Relaxed structures from a DFT study of HfCl4 adsorbed on fluorinated hexagonal La2O3(0001), with 15.0 F per nm²

They can include metastable forms and reference structures, such as a clean host or a free molecule. Learned potentials proposed many of the starting structures, and made any amorphous part.

A slab (Cl4F18HfLa36O45), relaxed in r2SCAN+rVV10 with the first 45 atoms held:
104
Lattice="11.7859 0 0 -5.893 10.2069 0 0 0 32" pbc="T T F"
O 1.963 1.134 5
O 5.891 1.134 5
O 9.82 1.134 5
O -0.001 4.536 5
O 3.927 4.536 5
O 7.856 4.536 5
O -1.966 7.938 5
O 1.963 7.938 5
O 5.891 7.938 5
La -0.001 2.267 5.603
La 3.928 2.267 5.603
La 7.856 2.267 5.603
La -1.965 5.67 5.603
La 1.963 5.67 5.603
La 5.892 5.67 5.603
La -3.93 9.072 5.603
La -0.001 9.072 5.603
La 3.928 9.072 5.603
O 3.926 0 7.106
O 7.855 0 7.106
O 11.784 0 7.106
O 1.962 3.402 7.106
O 5.891 3.402 7.106
O 9.82 3.402 7.106
O -0.002 6.805 7.106
O 3.926 6.805 7.106
O 7.855 6.805 7.106
La 1.96 1.131 8.585
La 5.888 1.131 8.585
La 9.817 1.131 8.585
La -0.005 4.533 8.585
La 3.924 4.533 8.585
La 7.853 4.533 8.585
La -1.969 7.936 8.585
La 1.96 7.936 8.585
La 5.888 7.936 8.585
O -0.004 2.265 9.241
O 3.924 2.265 9.241
O 7.853 2.265 9.241
O -1.968 5.668 9.241
O 1.96 5.668 9.241
O 5.889 5.668 9.241
O -3.933 9.07 9.241
O -0.004 9.07 9.241
O 3.924 9.07 9.241
O 1.997 1.115 10.947
O -1.992 7.902 10.96
O 5.853 7.992 10.968
O 9.716 1.059 11.124
O 5.893 1.25 11.104
O 7.944 4.487 11.101
O -0.018 4.533 11.15
O 3.952 4.526 11.158
O 1.978 7.923 11.194
La 3.822 2.254 11.672
La 7.85 2.266 11.707
La -1.917 5.75 11.701
La 5.975 5.78 11.702
La 3.945 8.999 11.713
La -3.915 9.078 11.697
La 0.042 2.159 11.776
La 1.956 5.63 11.77
La -0.117 9.114 11.793
O 1.834 2.989 13.165
O -0.286 7.172 13.198
O 4.446 6.752 13.254
O -4.076 7.19 13.294
O -2.208 9.923 13.307
O -5.506 10.11 13.379
F 6.199 4.188 13.529
O -1.156 2.664 13.738
O 1.109 9.932 13.722
F 4.411 2.375 14.081
F 7.912 2.354 14.15
F -2.183 5.205 14.136
O 1.991 5.646 14.212
F 3.689 9.303 14.238
La 2.242 1.102 14.722
La 5.89 8.102 14.657
La 4.037 4.781 14.838
La -2.12 7.681 14.754
La 1.535 7.831 14.804
La 0.23 4.189 14.945
La 9.912 1.268 15.325
La 6.006 1.02 15.373
La 7.834 4.364 15.635
F 6.029 5.893 15.573
F -3.919 9.068 15.647
F -0.418 8.95 15.802
F 2.378 3.457 15.897
F -0.172 6.354 15.857
F 0.293 1.835 15.967
F 5.69 3.387 16.131
F 3.772 7.195 16.078
F 3.924 0.889 16.315
F -1.765 3.569 16.29
F -3.17 6.355 16.387
F 7.919 2.086 16.561
F 4.98 9.445 16.653
Cl 2.07 9.509 17.184
Hf 4.08 8.123 18.032
Cl 6.169 7.096 18.299
Cl 2.642 6.378 18.706
Cl 4.152 9.537 19.875

A slab (Cl4F18HfLa36O45), relaxed in r2SCAN+rVV10 with the first 45 atoms held:
104
Lattice="11.7859 0 0 -5.893 10.2069 0 0 0 32" pbc="T T F"
O 1.963 1.134 5
O 5.891 1.134 5
O 9.82 1.134 5
O -0.001 4.536 5
O 3.927 4.536 5
O 7.856 4.536 5
O -1.966 7.938 5
O 1.963 7.938 5
O 5.891 7.938 5
La -0.001 2.267 5.603
La 3.928 2.267 5.603
La 7.856 2.267 5.603
La -1.965 5.67 5.603
La 1.963 5.67 5.603
La 5.892 5.67 5.603
La -3.93 9.072 5.603
La -0.001 9.072 5.603
La 3.928 9.072 5.603
O 3.926 0 7.106
O 7.855 0 7.106
O 11.784 0 7.106
O 1.962 3.402 7.106
O 5.891 3.402 7.106
O 9.82 3.402 7.106
O -0.002 6.805 7.106
O 3.926 6.805 7.106
O 7.855 6.805 7.106
La 1.96 1.131 8.585
La 5.888 1.131 8.585
La 9.817 1.131 8.585
La -0.005 4.533 8.585
La 3.924 4.533 8.585
La 7.853 4.533 8.585
La -1.969 7.936 8.585
La 1.96 7.936 8.585
La 5.888 7.936 8.585
O -0.004 2.265 9.241
O 3.924 2.265 9.241
O 7.853 2.265 9.241
O -1.968 5.668 9.241
O 1.96 5.668 9.241
O 5.889 5.668 9.241
O -3.933 9.07 9.241
O -0.004 9.07 9.241
O 3.924 9.07 9.241
O 1.998 1.115 10.947
O -1.992 7.901 10.96
O 5.853 7.992 10.968
O 9.717 1.058 11.124
O 5.893 1.249 11.104
O 7.944 4.487 11.101
O -0.017 4.532 11.15
O 3.952 4.526 11.156
O 1.978 7.922 11.193
La 3.822 2.255 11.672
La 7.85 2.265 11.707
La -1.917 5.75 11.701
La 5.974 5.779 11.701
La 3.945 8.998 11.713
La -3.914 9.077 11.696
La 0.043 2.158 11.775
La 1.956 5.629 11.77
La -0.117 9.113 11.793
O 1.835 2.989 13.163
O -0.286 7.171 13.2
O 4.444 6.751 13.252
O -4.075 7.188 13.293
O -2.207 9.92 13.309
O -5.504 10.108 13.379
F 6.191 4.181 13.525
O -1.155 2.661 13.738
O 1.11 9.931 13.722
F 4.407 2.372 14.084
F -2.183 5.201 14.136
F 7.913 2.354 14.15
O 1.991 5.645 14.213
F 3.69 9.302 14.239
La 2.241 1.099 14.723
La 5.89 8.1 14.654
La 4.037 4.779 14.84
La -2.119 7.678 14.755
La 1.536 7.829 14.805
La 0.23 4.187 14.945
La 9.912 1.267 15.324
La 6.003 1.017 15.371
La 7.835 4.36 15.636
F 6.032 5.891 15.569
F -3.92 9.063 15.648
F -0.416 8.947 15.803
F 2.377 3.454 15.898
F -0.171 6.351 15.857
F 0.292 1.83 15.969
F 5.69 3.386 16.132
F 3.777 7.194 16.079
F 3.922 0.883 16.316
F -1.764 3.566 16.291
F -3.162 6.347 16.391
F 7.919 2.082 16.561
F 4.986 9.444 16.653
Cl 2.074 9.505 17.183
Hf 4.088 8.123 18.032
Cl 6.177 7.097 18.297
Cl 2.656 6.377 18.712
Cl 4.159 9.54 19.874

A slab (Cl4F18HfLa36O45), relaxed in r2SCAN+rVV10 with the first 45 atoms held:
104
Lattice="11.7859 0 0 -5.893 10.2069 0 0 0 32" pbc="T T F"
O 1.963 1.134 5
O 5.891 1.134 5
O 9.82 1.134 5
O -0.001 4.536 5
O 3.927 4.536 5
O 7.856 4.536 5
O -1.966 7.938 5
O 1.963 7.938 5
O 5.891 7.938 5
La -0.001 2.267 5.603
La 3.928 2.267 5.603
La 7.856 2.267 5.603
La -1.965 5.67 5.603
La 1.963 5.67 5.603
La 5.892 5.67 5.603
La -3.93 9.072 5.603
La -0.001 9.072 5.603
La 3.928 9.072 5.603
O 3.926 0 7.106
O 7.855 0 7.106
O 11.784 0 7.106
O 1.962 3.402 7.106
O 5.891 3.402 7.106
O 9.82 3.402 7.106
O -0.002 6.805 7.106
O 3.926 6.805 7.106
O 7.855 6.805 7.106
La 1.96 1.131 8.585
La 5.888 1.131 8.585
La 9.817 1.131 8.585
La -0.005 4.533 8.585
La 3.924 4.533 8.585
La 7.853 4.533 8.585
La -1.969 7.936 8.585
La 1.96 7.936 8.585
La 5.888 7.936 8.585
O -0.004 2.265 9.241
O 3.924 2.265 9.241
O 7.853 2.265 9.241
O -1.968 5.668 9.241
O 1.96 5.668 9.241
O 5.889 5.668 9.241
O -3.933 9.07 9.241
O -0.004 9.07 9.241
O 3.924 9.07 9.241
O 1.999 1.12 10.958
O 3.878 4.541 11.038
O -1.945 7.895 10.964
O 5.881 7.968 10.987
O 5.891 1.178 11.06
O 7.947 4.512 11.107
O 1.975 7.939 11.141
O 9.738 1.06 11.169
O -0.042 4.558 11.152
La 3.867 2.288 11.642
La 0.058 2.207 11.731
La 7.808 2.27 11.706
La 5.91 5.716 11.685
La -1.956 5.753 11.746
La 3.961 8.971 11.733
La -3.882 9.077 11.672
La 1.962 5.662 11.75
La -0.064 9.096 11.766
F 5.779 3.521 12.758
O 4.217 6.702 13.062
O 1.858 3.057 13.152
O -3.923 7.247 13.227
O -0.204 7.237 13.273
O -2.068 9.858 13.382
O -5.496 10.032 13.396
O -1.191 2.726 13.68
O 1.416 10.055 13.694
F 4.203 2.257 14.14
F 7.859 2.701 14.178
F -2.214 5.245 14.317
O 1.894 5.598 14.293
F 3.869 9.116 14.401
F 6.202 5.449 14.552
La 6.057 7.919 14.621
La 2.139 1.064 14.717
La 3.887 4.605 14.692
La -2.037 7.763 14.767
La 1.666 7.779 14.836
La 0.138 4.186 14.997
La 9.758 1.235 15.062
La 5.932 0.998 15.178
F -3.924 9.096 15.624
F -0.149 8.952 15.849
F 0.11 1.68 15.907
F 2.263 3.32 15.904
F -0.278 6.349 15.914
F 4.042 6.801 15.885
F 5.666 3.329 15.972
La 7.807 4.357 15.959
F 3.907 0.691 16.245
F -3.711 6.606 16.162
F -1.856 3.454 16.361
F 7.825 1.812 16.479
F 5.575 8.447 17.043
Cl 2.721 9.272 17.297
Cl 2.251 5.944 17.983
Hf 4.208 7.345 17.983
Cl 5.812 5.498 18.106
Cl 4.404 8.042 20.184

A slab (Cl4F18HfLa36O45), relaxed in r2SCAN+rVV10 with the first 45 atoms held:
104
Lattice="11.7859 0 0 -5.893 10.2069 0 0 0 32" pbc="T T F"
O 1.963 1.134 5
O 5.891 1.134 5
O 9.82 1.134 5
O -0.001 4.536 5
O 3.927 4.536 5
O 7.856 4.536 5
O -1.966 7.938 5
O 1.963 7.938 5
O 5.891 7.938 5
La -0.001 2.267 5.603
La 3.928 2.267 5.603
La 7.856 2.267 5.603
La -1.965 5.67 5.603
La 1.963 5.67 5.603
La 5.892 5.67 5.603
La -3.93 9.072 5.603
La -0.001 9.072 5.603
La 3.928 9.072 5.603
O 3.926 0 7.106
O 7.855 0 7.106
O 11.784 0 7.106
O 1.962 3.402 7.106
O 5.891 3.402 7.106
O 9.82 3.402 7.106
O -0.002 6.805 7.106
O 3.926 6.805 7.106
O 7.855 6.805 7.106
La 1.96 1.131 8.585
La 5.888 1.131 8.585
La 9.817 1.131 8.585
La -0.005 4.533 8.585
La 3.924 4.533 8.585
La 7.853 4.533 8.585
La -1.969 7.936 8.585
La 1.96 7.936 8.585
La 5.888 7.936 8.585
O -0.004 2.265 9.241
O 3.924 2.265 9.241
O 7.853 2.265 9.241
O -1.968 5.668 9.241
O 1.96 5.668 9.241
O 5.889 5.668 9.241
O -3.933 9.07 9.241
O -0.004 9.07 9.241
O 3.924 9.07 9.241
O 2.001 1.1 10.972
O -2.039 7.905 10.972
O 5.867 8.008 10.983
O 9.711 1.037 11.147
O 5.888 1.259 11.123
O 3.943 4.521 11.125
O 7.955 4.499 11.101
O 0.004 4.565 11.097
O 1.984 7.893 11.116
La 0.031 2.205 11.729
La 3.827 2.267 11.664
La 7.859 2.281 11.703
La -1.895 5.739 11.692
La 5.952 5.775 11.711
La 3.921 8.964 11.722
La -3.927 9.08 11.715
La 1.972 5.639 11.791
La -0.086 9.072 11.757
O 1.764 3.077 13.148
O 4.422 6.7 13.22
O -0.294 7.172 13.202
F 6.218 4.042 13.41
O -4.109 7.207 13.359
O -2.136 9.972 13.369
O -1.297 2.877 13.528
O -5.625 10.195 13.489
O 1.21 9.84 13.554
F 4.273 2.485 14.093
F -2.125 5.32 14.148
F 7.883 2.296 14.229
O 1.944 5.709 14.283
F 3.723 9.128 14.265
La 2.171 1.159 14.744
La -2.076 7.763 14.765
La 5.92 8.046 14.771
La 0.142 4.264 14.877
La 3.919 4.769 14.909
La 9.933 1.187 14.989
La 1.593 7.905 14.957
La 5.909 0.964 15.102
La 7.842 4.446 15.423
F 5.967 5.763 15.431
F -3.922 9.127 15.64
F 0.184 1.971 15.822
F 2.245 3.432 15.888
F -0.255 6.374 15.886
F -0.337 8.981 15.877
F 3.802 7.142 15.983
F 7.947 0.405 16.123
F 6.03 3.157 16.12
F 9.715 3.326 16.226
F 3.894 0.897 16.259
F -3.283 6.432 16.298
Cl 4.816 9.784 17.316
F 6.045 7.287 17.382
Cl 3.974 5.009 18.016
Cl 1.86 7.949 18.014
Hf 4.24 7.414 18.115
Cl 4.635 7.706 20.375
